Relaxed point defects in AgMg2InSe4 (Cm)

Each is one defect in a periodic cell, named by the atoms that it adds and removes. Nearby atoms may have rearranged, and its site needn't be the most stable one. Unless it was free, the lattice is the bulk crystal's, which may come from another functional.

One Mg vacancy (Ag8In8Mg15Se32, net moment 1.7 μB), relaxed in r2SCAN+rVV10:
63
Lattice="3.3696 8.4754 -6.5207 6.7393 0 -13.0415 -5.3348 16.9508 -19.6203" pbc="T T T"
Ag 1.428 16.951 -32.369
Mg 4.761 19.051 -31.962
Se 3.608 21.199 -31.287
Se 3.662 16.951 -31.097
In 7.107 16.951 -29.3
Mg 2.978 21.125 -28.835
Se 1.787 14.914 -28.108
Se 1.787 18.987 -28.108
Se 4.928 16.951 -27.984
Ag 5.705 15.103 -26.373
Mg 1.389 14.826 -25.581
Mg 1.389 19.075 -25.581
Se 0.24 16.951 -24.798
Se 0.239 21.178 -24.766
Se 3.798 10.607 -24.352
Se 3.758 14.841 -24.357
In 3.721 12.716 -22.787
In 3.693 16.951 -22.79
Mg -0.36 16.951 -22.355
Mg 7.421 10.589 -22.278
Mg -0.391 21.252 -22.314
Se 6.079 12.714 -21.561
Se 6.075 8.475 -21.541
Se -1.644 14.834 -21.537
Se -1.644 19.067 -21.537
Se 1.874 12.663 -21.022
Se 1.856 16.951 -21.018
Ag 2.335 10.324 -19.852
Ag 2.464 14.802 -19.66
Mg 5.746 12.693 -18.954
Mg 5.737 8.475 -18.931
Mg -1.978 14.851 -18.92
Se 4.469 6.367 -18.351
Se 4.469 10.583 -18.351
Se 0.389 10.585 -17.837
Se 0.429 14.819 -17.831
Se 7.999 8.475 -17.66
In 0.351 12.71 -16.266
In 8.171 6.344 -16.072
Mg 3.984 6.365 -15.862
Mg 3.984 10.586 -15.862
Se 2.68 8.475 -15.047
Se 2.709 12.712 -15.04
Se 6.149 6.341 -14.483
Se -1.496 12.763 -14.501
Se 6.237 2.049 -14.371
Ag 6.76 8.475 -13.102
Ag -0.906 10.624 -13.139
Ag 6.727 4.249 -13.029
Mg 2.436 8.475 -12.429
Mg 2.376 12.733 -12.434
Se 1.26 6.362 -11.7
Se 1.26 10.589 -11.7
Se 4.687 4.228 -11.188
Se 4.754 8.475 -11.201
In 4.802 2.132 -9.552
In 4.707 6.352 -9.63
Mg 0.682 6.362 -9.237
Se 2.78 2.134 -7.962
Se 2.867 6.427 -7.85
Ag 3.357 4.226 -6.508
Se 1.317 4.247 -4.668
In 1.337 2.123 -3.109
